Relaxed point defects in AgInBa2Te4 (I-42m)

Each is one defect in a periodic cell, named by the atoms that it adds and removes. Nearby atoms may have rearranged, and its site needn't be the most stable one. Unless it was free, the lattice is the bulk crystal's, which may come from another functional.

One Ag vacancy (Ag7Ba16In8Te32), relaxed in r2SCAN+rVV10:
63
Lattice="8.2355 -8.2355 7.7613 16.4709 0 15.5227 -16.4709 16.4709 0" pbc="T T T"
Ag -8.235 8.235 0
Te -2.623 2.623 1.898
Te -5.595 5.595 1.865
Te -10.876 10.876 1.865
Te -13.848 13.848 1.898
In 0 0 3.817
Ag 4.114 -4.114 3.898
Ag -4.114 4.114 3.898
In -8.235 8.235 3.945
Te -6.67 6.67 5.633
Te -9.801 9.801 5.633
Te 1.481 -1.481 5.751
Te -1.481 1.481 5.751
Te 5.622 -2.624 5.898
Te 2.641 2.641 5.896
Te -2.624 5.622 5.898
Te -5.612 10.858 5.863
Ba 8.235 -4.221 7.761
In 4.126 -4.126 7.759
Ba 4.102 0 7.761
Ag 8.235 0 7.761
In -4.126 4.126 7.759
Ba 0 4.102 7.761
Ba -4.221 8.235 7.761
Ag 0 8.235 7.761
In -4.126 12.345 7.763
Te 5.622 2.624 9.625
Te 2.624 5.622 9.625
Te -2.624 10.849 9.625
Te -5.622 13.847 9.625
Te 6.754 -1.501 9.757
Te 1.481 1.481 9.772
Te -1.501 6.754 9.757
Te 9.801 -6.67 9.89
Ba 4.126 -0.014 11.626
In 8.235 0 11.642
Ba -0.014 4.126 11.626
Ag 4.114 4.114 11.625
In 0 8.235 11.642
Ag -4.114 12.357 11.625
Ba 12.362 -8.222 11.658
Ba 8.249 -4.109 11.658
Ba 8.222 4.109 11.658
Ba 4.109 8.222 11.658
Te 9.737 -1.482 13.527
Te 6.734 1.482 13.527
Te 1.482 6.734 13.527
Te -1.482 9.737 13.527
Te 13.848 -2.623 13.624
Te 10.86 2.613 13.659
Te 5.595 5.595 13.658
Te 2.613 10.86 13.659
In 12.361 -4.11 15.525
Ba 16.471 -4.014 15.523
Ba 12.456 0 15.523
Ba 8.235 4.133 15.523
Ba 4.133 8.235 15.523
Te 17.952 -6.734 17.518
Te 9.737 1.482 17.518
Te 6.755 6.755 17.533
Te 14.906 -1.565 17.651
Ba 8.249 4.109 19.388
Ba 4.109 8.249 19.388
